Relaxed structures from a DFT study of the aqueous equilibrium [Ga(H2O)6]³⁺ + I⁻ ⇌ [GaI(H2O)5]²⁺ + H2O

They can include metastable forms and fragments. Learned potentials proposed many of the starting structures.

A dissolved species (1 Ga, 10 H, 1 I and 5 O atoms, charge +2, singlet), relaxed in B3LYP-D4 in a continuum of water:
17
pbc="F F F"
Ga 0.266 0.152 0.326
I 1.314 1.073 2.541
O 1.947 -0.855 -0.235
O -0.446 -1.563 1.17
O -0.504 -0.556 -1.432
O -1.591 0.998 0.49
O 0.87 1.711 -0.825
H 2.247 -0.718 -1.152
H 1.922 -1.819 -0.092
H -0.665 -1.546 2.119
H -1.199 -1.986 0.718
H -0.218 -1.439 -1.724
H -1.474 -0.529 -1.518
H -1.638 1.971 0.479
H -2.148 0.698 1.231
H 0.907 2.593 -0.415
H 0.411 1.815 -1.679

A dissolved species (1 Ga, 10 H, 1 I and 5 O atoms, charge +2, singlet), relaxed in B3LYP-D4 in a continuum of water:
17
pbc="F F F"
Ga 0.139 -0.292 -0.409
I 1.038 -1.362 -2.616
O -0.579 0.512 1.341
O -1.752 -1.01 -0.598
O -0.462 1.463 -1.27
O 0.567 -1.914 0.75
O 1.935 0.527 0.12
H -0.63 1.482 1.397
H -0.164 0.206 2.167
H -2.138 -1.019 -1.493
H -2.413 -0.594 -0.014
H -1.334 1.801 -0.997
H 0.162 2.205 -1.177
H -0.156 -2.249 1.311
H 1.346 -1.821 1.327
H 1.903 1.264 0.757
H 2.538 0.801 -0.594

A dissolved species (1 Ga, 10 H, 1 I and 5 O atoms, charge +2, singlet), relaxed in B3LYP-D4 in a continuum of water:
17
pbc="F F F"
Ga 0.301 -0.304 0.294
I 1.773 -2.13 1.444
O 1.012 -0.642 -1.596
O 1.644 1.207 0.51
O -1.279 -1.56 -0.013
O -0.574 0.332 2.025
O -0.856 1.146 -0.588
H -1.066 1.035 -1.533
H 2.589 0.994 0.412
H -1.087 -2.506 -0.137
H 1.258 0.153 -2.104
H -1.508 0.081 2.146
H -1.907 -1.307 -0.715
H -0.517 1.287 2.206
H -1.689 1.379 -0.142
H 0.427 -1.166 -2.173
H 1.478 1.998 -0.035

A dissolved species with 12 outer waters (1 Ga, 34 H, 1 I and 17 O atoms, charge +2, singlet), relaxed in B3LYP-D4 in a continuum of water:
53
pbc="F F F"
Ga 0.726 0.5 1.267
I 2.024 1.576 3.351
O 2.312 -0.466 0.553
O 0.248 -1.176 2.34
O -0.33 -0.483 -0.216
O -1.031 1.395 1.677
O 1.191 2.033 0.057
H 2.791 -0.009 -0.202
H 2.158 -1.407 0.262
H -0.237 -1.053 3.227
H -0.333 -1.734 1.795
H 0.084 -0.649 -1.119
H -1.211 -0.113 -0.389
H -1.423 1.846 0.869
H -1.758 0.869 2.102
H 0.834 2.918 0.356
H 0.857 1.934 -0.882
O 3.617 0.521 -1.522
H 3.056 1.146 -2.008
H 3.552 -0.325 -2.023
O -1.097 -0.851 4.529
H -1.316 -1.688 4.967
H -1.934 -0.541 4.111
O 0.588 -0.826 -2.652
H 1.473 -1.255 -2.707
H -0.036 -1.386 -3.175
O -3.081 0.124 2.907
H -3.761 0.747 3.211
H -3.561 -0.547 2.394
O 2.299 -3.188 2.6
H 1.945 -3.929 3.116
H 1.628 -2.479 2.678
O -1.89 2.619 -0.508
H -2.841 2.534 -0.763
H -1.355 2.312 -1.269
O 2.059 -3.059 -0.1
H 2.188 -3.314 0.849
H 1.148 -3.312 -0.313
O 0.124 1.826 -2.369
H 0.321 0.899 -2.65
H 0.47 2.407 -3.063
O -1.16 -2.346 -4.11
H -1.631 -3.009 -3.579
H -1.865 -1.806 -4.503
O -0.013 4.357 0.583
H -0.175 4.53 1.523
H -0.851 3.972 0.245
O 3.078 -2.003 -2.474
H 2.906 -2.534 -1.667
H 3.49 -2.601 -3.116
O -4.564 2.392 -1.056
H -4.904 3.078 -1.652
H -4.81 1.556 -1.484
